Relaxed structures: F-43m AlSb(110) on P41212 SiO2(100)

4 cells of AlSb(110) on 3 of SiO2(100), with [1-10] along [011]; the film is strained by −1.6% and −3.7% in the plane and +1.9% along its normal. The learned potential PET-MAD placed the film on the substrate, for up to three pairs of terminations. DFT then relaxed up to 6 Å on each side of the interface, with the rest of the substrate held and the rest of the film rigid, and the same atoms of each slab alone.

The interface (44 Al, 96 O, 44 Sb and 48 Si atoms), relaxed in r2SCAN+rVV10:
232
Lattice="4.9536 6.8552 0 -9.9073 6.8552 0 0 0 56" pbc="T T F"
O -3.817 3.572 6.634
O 1.137 3.572 6.634
O -3.817 10.427 6.634
O -4.325 6.293 7.113
O 0.629 6.293 7.113
O -4.325 13.148 7.113
O -6.868 5.474 7.193
O -1.915 5.474 7.193
O 3.039 5.474 7.193
Si -3.462 4.84 7.396
Si 1.492 4.84 7.396
Si -5.82 6.593 7.439
Si -0.867 6.593 7.439
Si 4.087 6.593 7.439
Si -3.462 11.696 7.396
O -1.288 1.179 7.904
O -6.242 8.034 7.904
O -1.288 8.034 7.904
O -3.611 4.765 9.054
O 1.343 4.765 9.054
O -3.611 11.62 9.054
Si -1.517 1.758 9.429
Si -6.471 8.613 9.429
Si -1.517 8.613 9.429
O -3.048 2.177 9.626
O -8.001 9.032 9.626
O -3.048 9.032 9.626
O -0.561 3.012 9.713
O -5.515 9.867 9.713
O -0.561 9.867 9.713
Si -3.976 3.47 9.936
Si 0.978 3.47 9.936
Si -3.976 10.325 9.936
O -6.112 7.317 10.338
O -1.158 7.317 10.338
O 3.796 7.317 10.338
O -3.779 3.877 11.485
O 1.174 3.877 11.485
O -3.779 10.733 11.485
Si -5.918 6.855 11.881
Si -0.964 6.855 11.881
Si 3.989 6.855 11.881
O -4.385 6.405 12.091
O 0.569 6.405 12.091
O -4.385 13.261 12.091
O -6.862 5.591 12.219
O -1.908 5.591 12.219
O 3.046 5.591 12.219
Si -3.441 5.141 12.429
Si 1.512 5.141 12.429
Si -3.441 11.997 12.429
O -1.303 1.264 12.824
O -6.256 8.119 12.824
O -1.303 8.119 12.824
O -3.651 4.691 13.962
O 1.302 4.691 13.962
O -3.651 11.547 13.962
Si -1.512 1.714 14.358
Si -6.466 8.569 14.358
Si -1.513 8.569 14.358
O -3.046 2.164 14.568
O -7.999 9.019 14.568
O -3.046 9.019 14.568
O -0.569 2.978 14.696
O -5.523 9.833 14.696
O -0.569 9.833 14.696
Si -3.989 3.428 14.906
Si 0.964 3.428 14.906
Si -3.989 10.283 14.906
O -6.128 7.305 15.301
O -1.174 7.305 15.301
O 3.779 7.305 15.301
O -3.779 3.877 16.439
O 1.174 3.877 16.439
O -3.779 10.733 16.439
Si -5.918 6.855 16.834
Si -0.964 6.855 16.834
Si 3.989 6.855 16.834
O -4.385 6.405 17.044
O 0.569 6.405 17.044
O -4.385 13.261 17.044
O -6.862 5.591 17.173
O -1.908 5.591 17.173
O 3.046 5.591 17.173
Si -3.441 5.141 17.383
Si 1.512 5.141 17.383
Si -3.441 11.997 17.383
O -1.303 1.264 17.778
O -6.256 8.119 17.778
O -1.303 8.119 17.778
O -3.651 4.691 18.916
O 1.302 4.691 18.916
O -3.651 11.547 18.916
Si -1.512 1.714 19.311
Si -6.466 8.569 19.311
Si -1.513 8.569 19.311
O -3.046 2.164 19.521
O -7.999 9.019 19.521
O -3.046 9.019 19.521
O -0.569 2.978 19.649
O -5.523 9.833 19.649
O -0.569 9.833 19.649
Si -3.989 3.428 19.86
Si 0.964 3.428 19.86
Si -3.989 10.283 19.86
O -6.11 7.243 20.178
O 3.71 7.306 20.244
O -1.234 7.397 20.393
O -3.655 3.877 21.372
O 1.214 3.94 21.379
O -3.806 10.616 21.423
O -4.229 13.207 21.541
Si -5.918 6.668 21.669
Si 4.146 6.828 21.709
O -4.362 6.348 21.949
O 0.643 6.487 21.903
Si -0.9 6.946 21.908
O -6.79 5.332 21.964
O 3.146 5.628 22.13
Si -3.426 11.98 22.189
Si -3.384 5.132 22.344
Si 1.583 5.227 22.295
O -1.87 5.702 22.311
O -6.441 7.78 22.67
O -0.805 1.181 22.766
O -1.067 8.171 22.988
O -3.963 11.877 23.726
O -3.735 4.564 23.831
O 1.307 4.925 23.855
O -5.151 9.48 24.036
Si -6.435 8.491 24.096
O -7.818 9.306 24.087
O -2.749 2.06 24.159
Si -1.151 1.689 24.255
Si -1.502 8.728 24.441
O -2.559 9.93 24.352
O -0.37 3.071 24.596
Si -4.052 10.501 24.595
Si -3.563 3.286 24.792
Si 1.17 3.602 24.79
O -0.176 9.555 25.181
O -6.367 7.459 25.34
O 4.091 7.446 25.377
O -2.139 7.618 25.388
Al 4.919 6.831 26.745
Al -1.954 6.736 26.875
Sb 0.654 6.933 26.936
Sb -4.986 11.069 26.913
Al 2.288 3.581 26.964
Sb -2.702 4.147 27.023
Sb -7.433 7.76 27.038
Al 0.076 9.45 27.189
Al -6.007 6.577 28.985
Sb -3.526 7.48 28.969
Sb -1.283 10.802 29.026
Al -1.242 3.159 29.086
Al -3.795 10.084 29.117
Sb 3.88 7.419 29.16
Sb 1.256 3.988 29.335
Al 1.375 6.593 29.374
Sb -2.432 4.023 31.314
Al -2.458 6.651 31.292
Sb -7.233 7.317 31.274
Al 0.002 10.096 31.298
Sb 0.036 7.489 31.428
Al -7.365 9.92 31.412
Sb -4.919 10.872 31.369
Al -4.821 13.493 31.363
Al -1.182 3.185 33.561
Sb 1.321 3.997 33.56
Al -6.136 6.613 33.561
Al 1.294 6.613 33.561
Sb -3.632 7.424 33.56
Sb 3.798 7.424 33.56
Al -3.659 10.04 33.561
Sb -1.155 10.852 33.56
Sb -2.394 3.997 35.781
Al -2.421 6.613 35.781
Sb -7.348 7.424 35.781
Sb 0.083 7.424 35.781
Al -7.374 10.04 35.781
Al 0.056 10.04 35.781
Sb -4.871 10.852 35.781
Al -4.898 13.468 35.781
Al -1.182 3.185 38.001
Sb 1.321 3.997 38.001
Al -6.136 6.613 38.001
Al 1.294 6.613 38.001
Sb -3.632 7.424 38.001
Sb 3.798 7.424 38.001
Al -3.659 10.04 38.001
Sb -1.155 10.852 38.001
Sb -2.394 3.997 40.221
Al -2.421 6.613 40.222
Sb -7.348 7.424 40.221
Sb 0.083 7.424 40.221
Al -7.374 10.04 40.222
Al 0.056 10.04 40.222
Sb -4.871 10.852 40.221
Al -4.898 13.468 40.222
Al -1.182 3.185 42.442
Sb 1.321 3.997 42.442
Al -6.136 6.613 42.442
Al 1.294 6.613 42.442
Sb -3.632 7.424 42.442
Sb 3.798 7.424 42.442
Al -3.659 10.04 42.442
Sb -1.155 10.852 42.442
Al -2.401 6.603 44.628
Al -7.355 10.031 44.628
Al 0.075 10.031 44.628
Al -4.878 13.459 44.628
Sb -2.369 3.984 44.686
Sb -7.322 7.412 44.686
Sb 0.108 7.412 44.686
Sb -4.845 10.839 44.686
Sb 1.315 4.003 46.819
Sb -3.639 7.431 46.819
Sb 3.792 7.431 46.819
Sb -1.162 10.858 46.819
Al -1.206 3.204 46.984
Al -6.16 6.631 46.984
Al 1.271 6.631 46.984
Al -3.683 10.059 46.984
Al -2.014 6.295 48.533
Al -6.968 9.722 48.533
Al 0.463 9.722 48.533
Al -4.491 13.15 48.533
Sb -2.217 3.841 49.376
Sb -7.171 7.269 49.376
Sb 0.26 7.269 49.376
Sb -4.694 10.697 49.376

The strained slab of F-43m AlSb(110) alone (44 Al and 44 Sb atoms), relaxed in r2SCAN+rVV10:
88
Lattice="4.9536 6.8552 0 -9.9073 6.8552 0 0 0 35.84" pbc="T T F"
Sb -2.208 3.846 6.525
Sb -7.161 7.273 6.525
Sb 0.269 7.273 6.525
Sb -4.685 10.701 6.525
Al -2.017 6.309 7.362
Al -6.971 9.737 7.362
Al 0.46 9.737 7.362
Al -4.494 13.164 7.362
Al -1.208 3.199 8.93
Al -6.161 6.627 8.93
Al 1.269 6.627 8.93
Al -3.685 10.054 8.93
Sb 1.312 3.999 9.092
Sb -3.642 7.426 9.092
Sb 3.789 7.426 9.091
Sb -1.165 10.854 9.092
Sb -2.365 3.978 11.227
Sb -7.318 7.406 11.227
Sb 0.112 7.406 11.227
Sb -4.842 10.833 11.227
Al -2.401 6.601 11.293
Al -7.355 10.029 11.293
Al 0.076 10.029 11.293
Al -4.878 13.457 11.293
Al -1.181 3.183 13.48
Sb 1.323 3.995 13.48
Al -6.134 6.611 13.48
Al 1.296 6.611 13.48
Sb -3.63 7.422 13.48
Sb 3.8 7.422 13.48
Al -3.657 10.039 13.48
Sb -1.153 10.85 13.48
Sb -2.392 3.995 15.7
Al -2.419 6.611 15.701
Sb -7.346 7.422 15.7
Sb 0.085 7.422 15.7
Al -7.372 10.039 15.701
Al 0.058 10.039 15.701
Sb -4.869 10.85 15.7
Al -4.896 13.466 15.701
Al -1.181 3.183 17.921
Sb 1.323 3.995 17.921
Al -6.134 6.611 17.921
Al 1.296 6.611 17.921
Sb -3.63 7.422 17.921
Sb 3.8 7.422 17.921
Al -3.657 10.039 17.921
Sb -1.153 10.85 17.921
Sb -2.392 3.995 20.141
Al -2.419 6.611 20.142
Sb -7.346 7.422 20.141
Sb 0.085 7.422 20.141
Al -7.372 10.039 20.142
Al 0.058 10.039 20.142
Sb -4.869 10.85 20.141
Al -4.896 13.466 20.142
Al -1.181 3.183 22.362
Sb 1.323 3.995 22.362
Al -6.134 6.611 22.362
Al 1.296 6.611 22.362
Sb -3.63 7.422 22.362
Sb 3.8 7.422 22.362
Al -3.657 10.039 22.362
Sb -1.153 10.85 22.362
Al -2.4 6.601 24.547
Al -7.353 10.029 24.547
Al 0.077 10.029 24.547
Al -4.876 13.457 24.547
Sb -2.367 3.982 24.605
Sb -7.32 7.41 24.605
Sb 0.11 7.41 24.605
Sb -4.843 10.837 24.605
Sb 1.317 4.001 26.739
Sb -3.637 7.429 26.739
Sb 3.794 7.429 26.739
Sb -1.16 10.857 26.739
Al -1.204 3.202 26.904
Al -6.158 6.63 26.904
Al 1.273 6.63 26.904
Al -3.681 10.057 26.904
Al -2.012 6.293 28.452
Al -6.966 9.72 28.452
Al 0.465 9.72 28.452
Al -4.489 13.148 28.452
Sb -2.215 3.84 29.295
Sb -7.169 7.267 29.295
Sb 0.262 7.267 29.295
Sb -4.692 10.695 29.295

The interface (44 Al, 96 O, 44 Sb and 48 Si atoms), relaxed in r2SCAN+rVV10:
232
Lattice="4.9536 6.8552 0 -9.9073 6.8552 0 0 0 57.6" pbc="T T F"
O -6.232 7.179 6.751
O -1.278 7.179 6.751
O 3.676 7.179 6.751
Si -5.951 7.031 8.228
Si -0.997 7.031 8.228
Si 3.956 7.031 8.228
O -9.335 6.581 8.698
O -4.381 6.581 8.698
O 0.573 6.581 8.698
O -6.78 5.717 9.011
O -1.826 5.717 9.011
O 3.128 5.717 9.011
O -1.304 1.395 9.298
Si -3.35 5.606 9.303
Si 1.604 5.606 9.303
O -6.258 8.251 9.298
O -1.305 8.251 9.298
Si -3.35 12.461 9.303
O -3.793 4.533 10.351
O 1.16 4.533 10.351
O -3.793 11.389 10.351
Si -1.573 1.703 10.836
Si -6.527 8.559 10.836
Si -1.573 8.559 10.836
O -8.092 8.934 11.071
O -3.138 8.934 11.071
O 1.815 8.934 11.071
O -0.68 2.967 11.316
O -5.633 9.822 11.316
O -0.68 9.822 11.316
Si -4.078 3.332 11.427
Si 0.876 3.332 11.427
Si -4.078 10.187 11.427
O -6.164 7.269 11.75
O -1.21 7.269 11.75
O 3.744 7.269 11.75
O -3.779 3.877 12.901
O 1.174 3.877 12.901
O -3.779 10.733 12.901
Si -5.918 6.855 13.296
Si -0.964 6.855 13.296
Si 3.989 6.855 13.296
O -4.385 6.405 13.507
O 0.569 6.405 13.507
O -4.385 13.261 13.507
O -6.862 5.591 13.635
O -1.908 5.591 13.635
O 3.046 5.591 13.635
Si -3.441 5.141 13.845
Si 1.512 5.141 13.845
Si -3.441 11.997 13.845
O -1.303 1.264 14.24
O -6.256 8.119 14.24
O -1.303 8.119 14.24
O -3.651 4.691 15.378
O 1.302 4.691 15.378
O -3.651 11.547 15.378
Si -1.512 1.714 15.773
Si -6.466 8.569 15.773
Si -1.513 8.569 15.773
O -3.046 2.164 15.983
O -7.999 9.019 15.983
O -3.046 9.019 15.983
O -0.569 2.978 16.111
O -5.523 9.833 16.111
O -0.569 9.833 16.111
Si -3.989 3.428 16.322
Si 0.964 3.428 16.322
Si -3.989 10.283 16.322
O -6.128 7.305 16.717
O -1.174 7.305 16.717
O 3.779 7.305 16.717
O -3.779 3.877 17.855
O 1.174 3.877 17.855
O -3.779 10.733 17.855
Si -5.918 6.855 18.25
Si -0.964 6.855 18.25
Si 3.989 6.855 18.25
O -4.385 6.405 18.46
O 0.569 6.405 18.46
O -4.385 13.261 18.46
O -6.862 5.591 18.588
O -1.908 5.591 18.588
O 3.046 5.591 18.588
Si -3.441 5.141 18.798
Si 1.512 5.141 18.798
Si -3.441 11.997 18.798
O -1.303 1.264 19.194
O -6.256 8.119 19.194
O -1.303 8.119 19.194
O -3.651 4.691 20.332
O 1.302 4.691 20.332
O -3.651 11.547 20.332
Si -1.512 1.714 20.727
Si -6.466 8.569 20.727
Si -1.513 8.569 20.727
O -3.046 2.164 20.937
O -7.999 9.019 20.937
O -3.046 9.019 20.937
O -0.569 2.978 21.065
O -5.523 9.833 21.065
O -0.569 9.833 21.065
Si -3.989 3.428 21.275
Si 0.964 3.428 21.275
Si -3.989 10.283 21.275
O -6.289 7.393 21.81
O -1.192 7.417 21.774
O 3.844 7.403 21.801
O 1.267 3.706 22.825
O -3.716 3.916 22.789
O 0.817 6.231 22.783
O -3.729 10.744 22.783
O -4.272 6.497 22.959
Si -0.666 6.741 23.124
Si -5.832 6.829 23.244
Si 4.052 6.787 23.294
O 3.228 5.392 23.379
O -1.744 5.574 23.407
Si 1.658 5.089 23.541
Si -3.331 5.31 23.52
O -6.765 5.552 23.624
O -4.301 13.234 23.578
Si -3.357 11.933 23.796
O -0.429 7.659 24.428
O 3.495 7.756 24.46
O -5.946 7.867 24.503
O 1.159 4.968 25.07
O -3.735 5.261 25.07
O -3.589 11.221 25.243
O -2.416 8.755 25.495
O 0.181 2.5 25.603
O -2.408 3.08 25.564
O -7.144 9.907 25.631
Si -0.815 8.534 25.718
O -0.103 9.973 25.651
Si -1.317 1.87 25.778
Si -6.26 8.595 25.911
Si 1.271 3.628 25.987
Si -3.708 3.951 25.999
Si -3.312 9.921 26.157
O -4.741 9.085 26.549
O 1.101 4.057 27.502
O -3.696 4.496 27.499
O -2.574 10.351 27.506
Sb 0.105 7.632 28.041
Sb -7.144 7.489 28.112
Al 2.809 8.163 28.098
Sb -5.454 11.682 28.397
Al 0.093 5.02 28.507
Al -5.052 9.087 28.551
Al -2.835 11.722 28.57
Sb -2.33 3.906 28.848
Sb -3.568 7.858 30.433
Al -8.522 8.609 30.37
Al -1.024 8.579 30.398
Sb -1.139 0.951 30.591
Sb -6.175 4.337 30.605
Al -3.706 5.227 30.677
Sb 1.269 4.365 30.772
Al 3.757 5.211 30.832
Sb -7.354 7.804 32.7
Sb 0.08 7.813 32.738
Al -4.804 8.553 32.748
Al -2.369 1.804 32.799
Al -7.324 5.178 32.831
Sb -2.462 4.417 32.857
Al 0.031 5.197 32.902
Sb -4.842 11.166 32.9
Sb -1.164 0.948 35.033
Sb -6.117 4.375 35.033
Sb 1.313 4.375 35.033
Al -3.614 5.187 35.034
Sb -3.641 7.803 35.033
Al -8.567 8.614 35.034
Al -1.137 8.614 35.034
Al -6.091 12.042 35.034
Al -2.375 1.759 37.254
Sb -2.402 4.375 37.254
Al -7.329 5.187 37.254
Al 0.102 5.187 37.254
Sb -7.356 7.803 37.254
Sb 0.075 7.803 37.254
Al -4.852 8.614 37.254
Sb -4.879 11.23 37.254
Sb -1.164 0.948 39.474
Sb -6.117 4.375 39.474
Sb 1.313 4.375 39.474
Al -3.614 5.187 39.474
Sb -3.641 7.803 39.474
Al -8.567 8.614 39.474
Al -1.137 8.614 39.474
Al -6.091 12.042 39.474
Al -2.375 1.759 41.695
Sb -2.402 4.375 41.694
Al -7.329 5.187 41.695
Al 0.102 5.187 41.695
Sb -7.356 7.803 41.694
Sb 0.075 7.803 41.694
Al -4.852 8.614 41.695
Sb -4.879 11.23 41.694
Sb -1.164 0.948 43.915
Sb -6.117 4.375 43.915
Sb 1.313 4.375 43.915
Al -3.614 5.187 43.915
Sb -3.641 7.803 43.915
Al -8.567 8.614 43.915
Al -1.137 8.614 43.915
Al -6.091 12.042 43.915
Al -2.395 1.768 46.101
Al -7.348 5.196 46.101
Al 0.082 5.196 46.101
Al -4.872 8.624 46.101
Sb -2.428 4.388 46.158
Sb -7.381 7.816 46.158
Sb 0.049 7.816 46.158
Sb -4.904 11.243 46.158
Sb -1.157 0.941 48.292
Sb -6.111 4.369 48.292
Sb 1.32 4.369 48.292
Sb -3.634 7.796 48.292
Al -3.59 5.168 48.457
Al -8.544 8.595 48.457
Al -1.113 8.595 48.457
Al -6.067 12.023 48.457
Al -2.782 2.077 50.006
Al -7.736 5.505 50.006
Al -0.305 5.505 50.006
Al -5.259 8.932 50.006
Sb -2.579 4.53 50.848
Sb -7.533 7.958 50.848
Sb -0.102 7.958 50.848
Sb -5.056 11.386 50.848
